Relaxed point defects in CdZnSn2O6 (Pmc21)

Each is one defect in a periodic cell, named by the atoms that it adds and removes. Nearby atoms may have rearranged, and its site needn't be the most stable one. Unless it was free, the lattice is the bulk crystal's, which may come from another functional.

One interstitial Sn atom (Cd8O48Sn17Zn8, charge +4), loosely relaxed in r2SCAN:
81
Lattice="0 10.7886 0 0 0 -10.9167 -7.8657 5.3943 -5.4584" pbc="T T T"
O -6.543 13.204 -14.883
O -6.211 7.598 -14.813
Sn -5.843 9.458 -13.739
Sn -5.933 14.709 -13.703
O -3.909 8.498 -13.549
Cd -7.831 6.784 -13.405
Cd -7.802 12.128 -13.4
O -4.012 3.355 -13.188
O -5.381 11.232 -12.879
O -5.45 5.753 -12.793
O -2.688 11.125 -12.546
O -2.715 5.58 -12.327
O -6.353 8.31 -12.154
O -6.486 13.651 -12.11
O -1.593 3.008 -11.885
O -1.826 8.441 -11.903
Zn -3.882 3.941 -11.029
Sn -5.792 12.077 -11.015
Sn -5.856 6.728 -10.931
Zn -3.754 9.321 -10.893
Sn -2.006 12.1 -10.851
Cd -0.034 4.012 -10.691
Cd -7.76 9.331 -10.735
Cd -0.089 9.279 -10.698
Cd -7.756 14.804 -10.72
Sn -2.029 6.637 -10.623
O -3.963 7.392 -10.368
O -3.92 12.777 -10.42
O -5.443 4.899 -10.156
O -5.359 10.296 -10.098
O -2.437 10.354 -9.885
O -2.585 4.909 -9.797
O -6.497 7.863 -9.392
O -6.332 13.244 -9.428
O -1.475 2.342 -9.165
O -1.614 7.714 -9.014
O -0.001 4.562 -8.461
O -0.002 10.027 -8.468
Sn -5.85 4.079 -8.279
Sn -5.859 9.442 -8.266
Zn -3.932 12.25 -8.331
Zn -3.813 6.881 -8.22
Sn -2.003 4.013 -8.106
Sn -1.989 9.525 -8.096
Cd -7.478 12.118 -8.053
O -3.973 3.38 -7.731
O -3.966 8.826 -7.715
O -5.389 5.885 -7.477
O -5.428 11.249 -7.364
O -2.558 11.293 -7.225
O -2.554 5.759 -7.126
O -6.544 8.398 -6.671
O -6.462 13.791 -6.651
O -1.635 8.586 -6.355
O -1.787 3.257 -6.221
Sn -6.02 6.698 -5.767
O -0.061 0.825 -5.735
Zn -3.832 3.951 -5.661
O -0.003 6.103 -5.708
Zn -3.913 9.377 -5.629
Sn -1.929 6.775 -5.51
Sn -5.883 12.121 -5.52
Sn -2.063 12.144 -5.455
O -3.986 7.385 -5.262
O -4.026 12.832 -5.014
O -5.51 10.255 -4.693
O -5.309 5.043 -4.568
O -2.696 10.472 -4.447
O -2.732 5.374 -4.103
O -1.411 7.87 -3.808
O -1.778 2.27 -3.655
Sn -4.433 6.604 -3.381
O -0.107 4.634 -3.036
O -0.02 10.108 -3.037
Zn -3.833 12.22 -2.917
Sn -1.983 9.649 -2.763
Sn -2.048 4.003 -2.65
Cd -0.051 1.488 -2.568
Zn -2.095 7.027 -2.33
O -0.071 0.655 -0.356
O -0.107 6.193 -0.329

One interstitial Sn atom (Cd8O48Sn17Zn8, charge +2), loosely relaxed in r2SCAN:
81
Lattice="0 10.7886 0 0 0 -10.9167 -7.8657 5.3943 -5.4584" pbc="T T T"
O -6.218 7.645 -14.816
O -6.494 13.129 -14.818
O -7.815 9.945 -13.915
Sn -5.793 9.491 -13.686
Sn -6.029 14.656 -13.632
Cd -7.83 6.805 -13.369
O -4.035 3.413 -13.224
O -3.842 9.104 -13.029
O -5.421 11.312 -12.807
O -5.693 5.645 -12.718
O -2.484 5.579 -12.343
O -6.313 8.288 -12.122
O -6.579 13.646 -12.031
O -1.688 3.08 -11.876
Zn -3.769 3.962 -11.084
Zn -3.933 9.318 -10.984
Sn -5.849 6.664 -10.908
Sn -5.87 12.094 -10.936
Sn -2.027 12.114 -10.878
Sn -1.904 6.623 -10.681
Cd -7.778 9.293 -10.7
Cd -0.019 9.321 -10.686
Cd -0.047 3.934 -10.648
O -3.9 7.351 -10.458
O -3.955 12.778 -10.395
O -5.357 4.85 -10.115
O -5.402 10.312 -10.076
O -2.476 10.3 -10.033
O -2.527 4.929 -9.803
O -6.417 7.835 -9.364
O -6.414 13.188 -9.319
O -1.453 2.34 -9.214
O -1.538 7.755 -9.111
O -0.072 10.028 -8.501
O -7.823 15.483 -8.482
Sn -5.819 4.04 -8.267
Zn -3.818 6.862 -8.279
Sn -5.901 9.498 -8.255
Zn -3.96 12.246 -8.321
Sn -2.041 9.507 -8.176
Sn -1.979 4.016 -8.12
Cd -0.006 6.709 -7.897
Cd -7.781 12.244 -7.913
O -3.992 8.821 -7.804
O -3.931 3.374 -7.682
O -5.362 5.856 -7.47
O -5.429 11.271 -7.35
O -2.569 11.264 -7.261
O -2.443 5.817 -7.234
O -6.579 8.426 -6.685
O -6.35 13.81 -6.565
O -1.588 3.086 -6.407
O -1.691 8.532 -6.413
Sn -6.007 6.742 -5.797
O -0.049 0.77 -5.686
O -0.041 6.082 -5.677
O -7.84 11.499 -5.692
Zn -3.917 3.901 -5.616
Zn -3.815 9.331 -5.649
Sn -1.993 6.722 -5.471
Sn -5.846 12.071 -5.499
Sn -2.034 12.126 -5.469
O -4.031 7.356 -5.385
Cd -0.007 9.376 -5.221
O -3.975 12.788 -4.967
O -5.451 4.988 -4.589
O -5.362 10.243 -4.64
O -2.547 10.414 -4.504
O -2.697 5.048 -4.424
O -1.587 2.419 -3.801
O -1.593 7.808 -3.747
Sn -4.549 6.404 -3.404
O -0.061 4.699 -3.032
Zn -3.926 12.268 -2.862
Sn -2.014 4.057 -2.716
Sn -1.918 9.703 -2.726
Cd -0.059 1.49 -2.589
Zn -2.814 7.328 -2.208
O -2.444 11.408 -1.827
O -1.507 8.309 -1.105
O -0.061 0.702 -0.369

One interstitial Sn atom (Cd8O48Sn17Zn8, charge +3, atomic moments summing to 0.9 μB), loosely relaxed in r2SCAN:
81
Lattice="0 10.7886 0 0 0 -10.9167 -7.8657 5.3943 -5.4584" pbc="T T T"
O -6.154 7.605 -14.806
O -6.521 13.136 -14.845
O -7.832 9.94 -13.915
Sn -5.812 9.482 -13.701
Sn -5.997 14.643 -13.656
Cd -7.805 6.788 -13.404
Cd -7.845 12.097 -13.36
O -4.019 3.39 -13.233
O -3.864 9.038 -13.076
O -5.565 5.661 -12.773
O -5.413 11.293 -12.819
O -2.544 5.608 -12.363
O -6.35 8.281 -12.146
O -6.556 13.64 -12.054
O -1.702 3.097 -11.846
Zn -3.782 3.959 -11.078
Zn -3.901 9.343 -10.971
Sn -5.835 6.685 -10.929
Sn -5.856 12.092 -10.942
Sn -2.024 12.116 -10.866
Cd -0.034 3.94 -10.651
Sn -1.894 6.628 -10.659
Cd -7.777 9.288 -10.705
Cd -0.009 9.334 -10.69
Cd -7.824 14.795 -10.704
O -3.892 7.372 -10.505
O -3.952 12.777 -10.389
O -5.383 4.858 -10.146
O -5.396 10.308 -10.085
O -2.46 10.306 -10.001
O -2.557 4.952 -9.788
O -6.412 7.843 -9.379
O -6.447 13.204 -9.353
O -1.44 2.346 -9.202
O -1.591 7.715 -9.042
O -0.045 10.015 -8.486
O -7.826 15.485 -8.504
Sn -5.822 4.039 -8.281
Zn -3.788 6.855 -8.276
Sn -5.893 9.495 -8.26
Zn -3.953 12.237 -8.321
Sn -2.028 9.508 -8.152
Sn -1.985 4.016 -8.12
Cd -7.788 12.246 -7.927
O -3.987 8.813 -7.768
O -3.943 3.367 -7.721
O -5.365 5.867 -7.492
O -5.43 11.272 -7.363
O -2.55 11.275 -7.259
O -2.484 5.784 -7.169
O -6.577 8.422 -6.688
O -6.384 13.798 -6.599
O -1.683 8.56 -6.371
O -1.702 3.167 -6.328
Sn -6.008 6.735 -5.81
O -0.038 0.793 -5.724
Zn -3.834 3.888 -5.659
O -0.035 6.079 -5.679
O -7.859 11.498 -5.709
Zn -3.831 9.352 -5.644
Sn -1.956 6.746 -5.466
Sn -5.85 12.082 -5.517
Sn -2.032 12.129 -5.468
O -4.011 7.352 -5.316
O -3.983 12.785 -4.975
O -5.399 10.238 -4.656
O -5.429 4.96 -4.634
O -2.574 10.434 -4.485
O -2.755 5.134 -4.319
O -1.602 2.4 -3.777
O -1.667 7.778 -3.687
Sn -4.481 6.342 -3.488
O -0.069 4.694 -3.034
Zn -3.899 12.245 -2.876
Sn -2.005 4.044 -2.691
Sn -1.908 9.694 -2.738
Cd -0.039 1.481 -2.603
Zn -2.871 7.359 -2.1
O -2.473 11.36 -1.788
O -1.533 8.339 -1.066
O -0.062 0.711 -0.37

O in place of one Cd atom (Cd7O49Sn16Zn8, charge -2), loosely relaxed in r2SCAN:
80
Lattice="0 10.7886 0 0 0 -10.9167 -7.8657 5.3943 -5.4584" pbc="T T T"
O -6.371 13.167 -14.739
O -6.002 7.593 -14.54
Sn -5.899 4.078 -13.69
Sn -5.65 9.45 -13.718
O -7.486 10.266 -13.691
O -3.963 3.398 -13.273
O -3.822 8.751 -13.147
O -5.222 11.205 -12.689
O -5.274 5.693 -12.598
O -1.581 3.051 -11.964
O -6.272 8.412 -12.014
O -6.428 13.778 -12.048
Zn -4.083 4.014 -11.159
O -7.864 11.521 -11.185
Zn -3.995 9.314 -11.01
Sn -1.978 6.642 -10.948
Sn -5.89 6.716 -10.921
Sn -5.877 12.107 -10.939
Sn -2.052 12.172 -10.945
Cd -7.853 9.33 -10.724
Cd -0.014 9.373 -10.686
O -4.017 12.865 -10.591
O -3.942 7.383 -10.476
O -2.537 10.323 -10.067
O -5.521 4.926 -9.998
O -2.793 5.008 -9.983
O -5.377 10.358 -9.971
O -6.421 7.789 -9.293
O -1.538 7.787 -9.309
O -6.4 13.197 -9.282
O -0.345 3.964 -9.144
O -1.999 2.026 -9.038
O -0.036 10.111 -8.471
Zn -3.881 6.799 -8.36
O -7.85 15.519 -8.379
Sn -2.182 3.989 -8.304
Sn -2.036 9.478 -8.257
Zn -3.899 12.19 -8.304
Sn -5.903 4.08 -8.169
Sn -5.911 9.458 -8.169
Cd -0.013 1.598 -8.051
Cd -0.063 6.981 -7.904
Cd -7.861 12.216 -7.924
O -3.957 8.747 -7.823
O -4.016 3.369 -7.664
O -5.312 5.844 -7.265
O -2.405 5.809 -7.338
O -5.421 11.268 -7.318
O -2.693 11.027 -7.076
O -1.502 2.996 -6.609
O -6.419 8.403 -6.554
O -1.531 8.403 -6.582
O -6.331 13.815 -6.484
O -0.016 0.753 -5.832
Zn -3.739 9.429 -5.701
Zn -4.021 3.916 -5.536
Sn -2 6.693 -5.483
Sn -5.855 6.809 -5.494
Sn -5.923 12.027 -5.459
Sn -1.995 12.126 -5.472
Cd -0.017 9.359 -5.189
O -3.877 7.454 -5.11
O -3.944 12.768 -4.994
O -2.533 4.932 -4.571
O -5.166 10.328 -4.576
O -5.37 5.009 -4.533
O -2.366 10.35 -4.501
O -1.441 7.809 -3.863
O -1.503 2.409 -3.83
O -0.025 4.665 -3.073
Zn -4.048 6.81 -2.881
Zn -3.895 12.246 -2.865
Sn -1.995 4.082 -2.72
Sn -1.941 9.46 -2.712
Cd -0.037 1.546 -2.376
O -2.511 5.879 -1.881
O -2.434 11.26 -1.841
O -1.45 8.362 -1.094
O -0.016 6.128 -0.29
O -0.012 0.794 -0.149

O in place of one Cd atom (Cd7O49Sn16Zn8, charge -4), loosely relaxed in r2SCAN:
80
Lattice="0 10.7886 0 0 0 -10.9167 -7.8657 5.3943 -5.4584" pbc="T T T"
Cd -7.853 14.781 -16.193
O -7.856 8.658 -14.784
O -6.386 13.199 -14.806
O -5.689 7.408 -14.479
O -7.864 15.467 -13.971
Sn -5.81 4.076 -13.765
Sn -6.131 9.424 -13.824
Cd -7.846 6.841 -13.55
Zn -4.009 6.93 -13.546
O -3.914 3.352 -13.415
Cd -7.86 12.446 -13.341
O -3.923 8.884 -13.114
O -7.856 10.376 -13.12
O -5.354 11.198 -12.779
O -5.189 5.575 -12.504
O -6.342 8.328 -12.055
O -6.396 13.812 -12.098
Zn -4.028 4.1 -11.133
Zn -4.007 9.332 -11.109
Sn -5.838 12.133 -10.989
Sn -2.031 1.437 -10.921
Sn -5.899 6.705 -10.917
Sn -1.936 6.652 -10.948
O -7.864 11.702 -10.889
Cd -7.853 9.45 -10.809
O -3.991 12.938 -10.819
Cd -7.856 14.692 -10.621
O -3.927 7.359 -10.532
O -2.51 10.324 -10.108
O -5.383 10.352 -10.051
O -2.584 4.977 -9.963
O -5.428 4.98 -9.944
O -6.44 7.809 -9.331
O -1.509 7.781 -9.316
O -6.312 13.236 -9.31
O -2.141 2.001 -8.993
Sn -1.713 4.022 -8.356
O -7.862 15.482 -8.405
Zn -3.875 6.766 -8.326
Sn -2.046 9.472 -8.296
Sn -5.84 4.09 -8.162
Sn -5.891 9.461 -8.221
Zn -3.849 12.316 -8.102
O -3.952 8.745 -7.982
Cd -7.864 12.245 -8.022
Cd -7.862 6.921 -7.827
O -3.94 3.477 -7.664
O -2.506 5.775 -7.287
O -5.425 5.903 -7.309
O -5.369 11.256 -7.338
O -2.687 10.957 -7.023
O -1.534 2.956 -6.565
O -6.375 8.425 -6.578
O -1.462 8.424 -6.627
O -6.405 13.746 -6.584
O -0.003 0.672 -5.83
O -7.864 11.506 -5.778
Zn -3.825 3.942 -5.663
Zn -3.806 9.505 -5.677
O -7.862 6.193 -5.606
Sn -2.019 6.738 -5.518
Sn -5.817 6.827 -5.486
Sn -5.921 12.048 -5.499
Sn -1.961 12.105 -5.451
O -3.868 7.555 -5.422
O -3.938 12.753 -5.06
O -5.351 4.923 -4.672
O -2.487 4.969 -4.567
O -5.284 10.354 -4.543
O -2.439 10.39 -4.459
O -1.453 2.397 -3.836
O -1.577 7.835 -3.83
O 0 4.674 -3.072
Zn -3.939 12.165 -2.861
Sn -1.97 4.071 -2.751
Sn -2.013 9.486 -2.689
O -2.5 5.859 -1.858
O -2.423 11.292 -1.818
O -1.53 3.063 -1.08
O -1.464 8.363 -1.1

O in place of one Cd atom (Cd7O49Sn16Zn8, charge -1, atomic moments summing to 0.9 μB), loosely relaxed in r2SCAN:
80
Lattice="0 10.7886 0 0 0 -10.9167 -7.8657 5.3943 -5.4584" pbc="T T T"
O -6.365 13.145 -14.721
O -6.112 7.644 -14.572
O -7.584 10.149 -13.767
Sn -5.888 4.069 -13.675
Sn -5.628 9.432 -13.701
Cd -7.86 6.903 -13.46
O -3.96 3.391 -13.229
O -3.813 8.727 -13.143
O -5.283 11.207 -12.707
O -5.308 5.743 -12.639
O -6.278 8.441 -12.009
O -6.389 13.778 -12.016
O -7.863 11.495 -11.23
Zn -4.107 3.971 -11.136
Zn -3.975 9.338 -10.989
Sn -2.016 12.167 -10.958
Sn -5.885 6.726 -10.922
Sn -2.009 6.653 -10.943
Sn -5.879 12.089 -10.92
Cd -7.863 9.31 -10.688
Cd -0.016 9.346 -10.667
O -3.946 7.404 -10.458
O -3.991 12.818 -10.503
O -5.527 4.924 -10.005
O -2.816 5.001 -9.992
O -5.371 10.35 -9.955
O -2.524 10.355 -10.034
O -0.327 4.264 -9.456
O -6.402 7.79 -9.284
O -1.532 7.785 -9.302
O -6.406 13.182 -9.274
O -1.806 2.179 -9.111
O -0.024 10.065 -8.451
O -7.859 15.516 -8.391
Sn -2.207 4.022 -8.307
Zn -3.923 6.819 -8.34
Zn -3.912 12.198 -8.348
Sn -5.914 4.071 -8.168
Sn -2.031 9.475 -8.237
Sn -5.912 9.457 -8.148
Cd -0.048 6.98 -7.891
O -3.945 8.765 -7.768
O -4.021 3.351 -7.673
O -2.405 5.827 -7.354
O -5.409 11.256 -7.296
O -5.307 5.818 -7.248
O -2.626 11.127 -7.173
O -1.478 3.032 -6.65
O -1.529 8.397 -6.565
O -6.409 8.389 -6.549
O -6.358 13.783 -6.493
O -0.016 0.77 -5.811
Zn -3.766 9.374 -5.664
Zn -4.027 3.924 -5.531
Sn -1.997 6.681 -5.474
Sn -5.879 6.79 -5.486
Sn -5.906 12.026 -5.454
Sn -2.001 12.138 -5.49
Cd -0.01 9.372 -5.193
O -3.891 7.412 -5.054
O -3.941 12.777 -4.99
O -2.532 4.924 -4.564
O -5.382 4.993 -4.524
O -5.179 10.332 -4.547
O -2.387 10.345 -4.535
O -1.496 2.42 -3.851
O -1.439 7.8 -3.861
O -0.021 4.68 -3.06
Zn -4.02 6.792 -2.907
Zn -3.905 12.239 -2.859
Sn -1.992 4.079 -2.712
Sn -1.943 9.459 -2.724
Cd -0.031 1.545 -2.389
Cd -0.005 6.825 -2.435
O -2.512 5.87 -1.869
O -2.47 11.24 -1.835
O -1.545 3.029 -1.072
O -1.444 8.348 -1.099
O -0.009 0.751 -0.173
O -0.029 6.103 -0.218

O in place of one Cd atom (Cd7O49Sn16Zn8, charge -3, atomic moments summing to 0.9 μB), loosely relaxed in r2SCAN:
80
Lattice="0 10.7886 0 0 0 -10.9167 -7.8657 5.3943 -5.4584" pbc="T T T"
Cd -7.855 14.797 -16.191
O -6.386 13.195 -14.802
O -7.853 8.878 -14.749
O -5.761 7.431 -14.493
Sn -5.833 4.075 -13.751
Sn -5.977 9.432 -13.783
Zn -4.039 6.899 -13.574
Cd -7.847 6.894 -13.541
O -3.921 3.365 -13.392
Cd -7.861 12.414 -13.357
O -7.864 10.291 -13.213
O -3.924 8.862 -13.125
O -5.359 11.21 -12.786
O -5.207 5.589 -12.514
O -6.353 8.324 -12.064
O -6.395 13.8 -12.092
Zn -4.042 4.087 -11.158
Zn -3.974 9.322 -11.073
O -7.863 11.627 -11.043
Sn -5.847 12.124 -10.978
Sn -2.048 1.422 -10.939
Sn -1.941 6.648 -10.947
Sn -5.898 6.701 -10.913
Cd -7.855 9.394 -10.771
O -3.996 12.926 -10.77
Cd -7.858 14.702 -10.633
O -3.929 7.36 -10.524
O -5.381 10.344 -10.054
O -2.507 10.334 -10.09
O -5.435 4.963 -9.955
O -2.61 4.97 -9.98
O -6.432 7.81 -9.326
O -1.503 7.781 -9.319
O -6.355 13.223 -9.317
O -2.071 2.029 -9.011
O -7.864 10.077 -8.536
O 0.001 10.097 -8.505
O -7.862 15.493 -8.393
Sn -1.873 4.032 -8.315
Zn -3.888 6.783 -8.339
Sn -2.026 9.468 -8.285
Sn -5.853 4.08 -8.173
Sn -5.886 9.467 -8.214
Zn -3.821 12.286 -8.127
O -3.944 8.751 -7.961
Cd -7.863 12.245 -7.983
Cd -7.863 6.93 -7.822
O -3.936 3.457 -7.675
O -2.502 5.793 -7.301
O -5.407 5.888 -7.313
O -5.364 11.262 -7.338
O -2.672 10.971 -7.036
O -1.528 2.95 -6.575
O -6.364 8.425 -6.569
O -1.462 8.411 -6.623
O -6.386 13.762 -6.571
O -0.002 0.685 -5.822
O -7.863 11.514 -5.778
Zn -3.796 9.494 -5.691
Zn -3.869 3.926 -5.622
O -7.86 6.227 -5.578
Sn -2.011 6.73 -5.512
Sn -5.798 6.814 -5.5
Sn -5.917 12.045 -5.496
O -3.86 7.543 -5.366
Sn -1.962 12.1 -5.447
O -3.935 12.754 -5.05
O -5.352 4.934 -4.65
O -2.489 4.96 -4.573
O -5.256 10.355 -4.547
O -2.427 10.372 -4.471
O -1.455 2.404 -3.837
O -1.528 7.822 -3.842
Zn -3.932 12.19 -2.872
Sn -1.971 4.078 -2.745
Sn -2.001 9.477 -2.702
O -2.507 5.866 -1.862
O -2.446 11.277 -1.825
O -1.524 3.052 -1.082
O -1.476 8.374 -1.095

O in place of one Cd atom (Cd7O49Sn16Zn8, charge +1, atomic moments summing to 0.9 μB), loosely relaxed in r2SCAN:
80
Lattice="0 10.7886 0 0 0 -10.9167 -7.8657 5.3943 -5.4584" pbc="T T T"
Cd -7.848 14.714 -16.112
O -7.864 9.958 -15.769
O -6.359 13.163 -14.78
O -6.171 7.679 -14.638
O -7.865 10.06 -14.264
Sn -5.854 4.07 -13.681
Sn -5.729 9.44 -13.741
Cd -7.847 6.881 -13.441
Cd -7.858 12.304 -13.391
O -3.916 3.384 -13.182
O -3.863 8.766 -13.124
O -5.402 11.23 -12.798
O -5.303 5.791 -12.69
O -6.393 8.431 -12.081
O -6.376 13.775 -12.046
O -7.864 11.482 -11.272
O -7.861 6.137 -11.241
Zn -4.063 3.935 -11.072
Zn -3.954 9.376 -11.022
Sn -5.874 12.101 -10.951
Sn -5.892 6.728 -10.946
Sn -2.14 6.692 -10.903
Sn -1.979 12.122 -10.902
O -0.003 5.89 -10.843
Cd -7.858 14.738 -10.652
Cd -7.853 9.327 -10.637
O -3.957 12.781 -10.487
O -3.997 7.436 -10.432
O -5.463 4.947 -10.004
O -2.7 4.961 -9.977
O -5.385 10.344 -10.021
O -2.508 10.328 -10.004
O -6.423 7.842 -9.313
O -1.532 7.75 -9.279
O -6.407 13.203 -9.329
O -1.716 2.249 -9.127
O 0 10.058 -8.457
O -7.86 10.12 -8.426
O -7.857 15.479 -8.383
Sn -2.118 4.039 -8.259
Zn -3.921 6.826 -8.272
Zn -3.851 12.219 -8.345
Sn -5.894 4.054 -8.183
Sn -5.87 9.499 -8.192
Sn -2.003 9.466 -8.212
Cd -7.861 6.88 -7.882
Cd -7.857 12.26 -7.921
O -3.996 3.37 -7.664
O -3.953 8.771 -7.736
O -5.357 5.836 -7.269
O -2.451 5.819 -7.3
O -5.379 11.266 -7.306
O -2.584 11.153 -7.176
O -1.494 3.057 -6.577
O -6.437 8.33 -6.613
O -6.45 13.653 -6.572
O -1.531 8.409 -6.544
O -7.863 6.112 -5.66
Zn -3.878 3.975 -5.558
Zn -3.725 9.348 -5.622
Sn -1.955 1.34 -5.466
Sn -5.868 6.725 -5.461
Sn -1.98 6.703 -5.474
Sn -5.713 12.084 -5.459
O -3.904 7.396 -5.037
O -3.863 12.828 -4.963
O -5.355 4.925 -4.572
O -5.165 10.333 -4.571
O -2.485 4.964 -4.522
O -2.39 10.364 -4.498
O -1.46 2.429 -3.813
O -1.476 7.797 -3.838
Zn -3.976 6.829 -2.897
Zn -3.885 12.23 -2.818
Sn -1.976 4.1 -2.712
Sn -1.952 9.45 -2.703
O -2.492 5.863 -1.817
O -2.508 11.214 -1.774
O -1.497 2.982 -1.084
O -1.409 8.27 -1.085

O in place of one Zn atom (Cd8O49Sn16Zn7, charge -2), loosely relaxed in r2SCAN:
80
Lattice="0 10.7886 0 0 0 -10.9167 -7.8657 5.3943 -5.4584" pbc="T T T"
Cd -7.849 9.32 -16.113
O -6.357 7.786 -14.8
O -6.416 13.235 -14.793
O -7.853 10.011 -13.901
O -7.807 15.452 -13.862
Sn -5.831 4.1 -13.711
Sn -5.804 9.45 -13.654
O -3.918 8.704 -13.47
Cd -7.846 12.202 -13.46
Cd -7.812 6.837 -13.411
O -3.93 3.384 -13.2
O -5.37 11.309 -12.867
O -5.34 5.865 -12.784
O -6.425 8.348 -12.081
O -6.403 13.852 -12.077
O -7.859 6.164 -11.181
Zn -3.879 3.969 -11.057
Sn -5.851 12.231 -11.074
Sn -2.042 6.734 -10.919
Sn -5.798 6.753 -10.949
Sn -1.98 12.059 -10.933
Cd -0.023 9.349 -10.668
Cd -7.861 14.771 -10.657
O -3.918 12.794 -10.547
O -3.929 7.212 -10.327
O -5.416 4.89 -10.089
O -5.87 10.482 -10.13
O -2.449 4.893 -10.014
O -2.087 10.318 -9.993
O -4.484 10.299 -9.546
O -1.495 2.346 -9.256
O -6.393 7.846 -9.325
O -6.346 13.186 -9.332
O -1.567 7.711 -9.202
Zn -4.006 12.122 -8.378
Zn -3.845 6.837 -8.328
Sn -1.997 4.028 -8.217
Sn -5.851 4.063 -8.235
Sn -5.798 9.421 -8.154
Sn -1.994 9.458 -8.194
Cd -7.852 6.834 -7.969
Cd -7.82 12.22 -7.941
O -3.94 3.326 -7.785
O -3.888 8.724 -7.545
O -5.349 5.851 -7.358
O -5.469 11.241 -7.258
O -2.541 11.223 -7.264
O -2.536 5.758 -7.239
O -6.392 8.356 -6.569
O -6.362 13.798 -6.573
O -1.606 3.052 -6.479
O -1.466 8.413 -6.533
O -7.803 6.128 -5.791
O -0.009 6.137 -5.815
Zn -3.82 3.919 -5.628
Sn -5.831 6.69 -5.517
Sn -1.967 6.71 -5.494
Zn -3.892 9.306 -5.512
Sn -5.883 12.113 -5.467
Sn -2.001 12.091 -5.482
Cd -0.007 3.934 -5.207
O -3.905 7.337 -5.042
O -3.942 12.773 -4.989
O -5.289 4.925 -4.606
O -5.377 10.321 -4.586
O -2.469 4.958 -4.509
O -2.477 10.337 -4.536
O -1.555 2.355 -3.794
O -1.48 7.755 -3.827
O -0.001 10.041 -3.003
O -0.002 4.628 -2.947
Zn -3.88 6.784 -2.928
Zn -3.831 12.228 -2.887
Sn -1.978 4.061 -2.717
Sn -2.018 9.428 -2.705
O -2.533 5.797 -1.786
O -2.452 11.229 -1.846
O -1.514 2.984 -1.063
O -1.426 8.306 -1.141
O -0.023 6.117 -0.221

O in place of one Zn atom (Cd8O49Sn16Zn7, charge -1, atomic moments summing to 0.9 μB), loosely relaxed in r2SCAN:
80
Lattice="0 10.7886 0 0 0 -10.9167 -7.8657 5.3943 -5.4584" pbc="T T T"
Cd -7.863 9.328 -16.097
O -6.373 7.772 -14.781
O -6.411 13.218 -14.783
O -7.855 10.016 -13.899
O -7.855 15.459 -13.909
Sn -5.858 4.097 -13.707
Sn -5.812 9.445 -13.653
O -3.925 8.705 -13.484
Cd -7.843 6.845 -13.403
Cd -7.86 12.205 -13.444
O -3.934 3.4 -13.221
O -5.388 11.303 -12.859
O -5.352 5.854 -12.775
O -6.415 8.365 -12.058
O -6.422 13.851 -12.07
O -7.854 6.162 -11.182
O -7.824 11.493 -11.226
Zn -3.894 4.003 -11.079
Sn -5.847 12.225 -11.067
Sn -2.001 12.1 -10.966
Sn -2.051 6.737 -10.926
Sn -5.803 6.752 -10.946
Cd -0.029 9.312 -10.672
O -3.918 12.84 -10.609
O -3.934 7.224 -10.314
O -5.502 10.38 -10.182
O -5.426 4.892 -10.076
O -2.451 4.901 -10.023
O -2.231 10.314 -10.023
O -4.286 10.508 -9.422
O -1.533 2.341 -9.265
O -6.387 7.85 -9.312
O -6.288 13.126 -9.3
O -1.531 7.756 -9.245
O -7.831 10.05 -8.461
Zn -3.883 6.809 -8.317
Zn -3.984 12.242 -8.286
Sn -1.992 4.043 -8.22
Sn -5.866 4.058 -8.233
Sn -2.013 9.44 -8.179
Sn -5.839 9.396 -8.109
Cd -7.865 6.815 -7.967
Cd -7.836 12.239 -7.932
O -3.939 3.377 -7.756
O -3.924 8.712 -7.559
O -5.374 5.841 -7.337
O -2.504 5.788 -7.261
O -5.451 11.21 -7.262
O -2.53 11.217 -7.275
O -1.457 8.374 -6.552
O -6.359 13.776 -6.575
O -1.591 3.028 -6.508
O -6.435 8.323 -6.546
O -7.853 6.093 -5.763
Zn -3.848 3.911 -5.608
Sn -5.858 6.671 -5.493
Sn -1.959 6.696 -5.486
Zn -3.899 9.281 -5.484
Sn -5.89 12.095 -5.463
Sn -2.001 12.086 -5.481
Cd -0.009 3.909 -5.21
Cd -0.014 9.376 -5.201
O -3.914 7.317 -5.041
O -3.942 12.76 -4.995
O -5.313 4.912 -4.599
O -5.385 10.305 -4.589
O -2.464 10.32 -4.558
O -2.463 4.942 -4.536
O -1.524 2.374 -3.817
O -1.459 7.768 -3.847
O -0.003 10.026 -3.005
Zn -3.906 6.783 -2.924
Zn -3.873 12.245 -2.884
Sn -1.975 4.07 -2.738
Sn -2.03 9.431 -2.716
O -2.464 11.246 -1.87
O -2.524 5.809 -1.809
O -1.485 3.001 -1.095
O -1.442 8.32 -1.145
O -0.027 6.115 -0.237
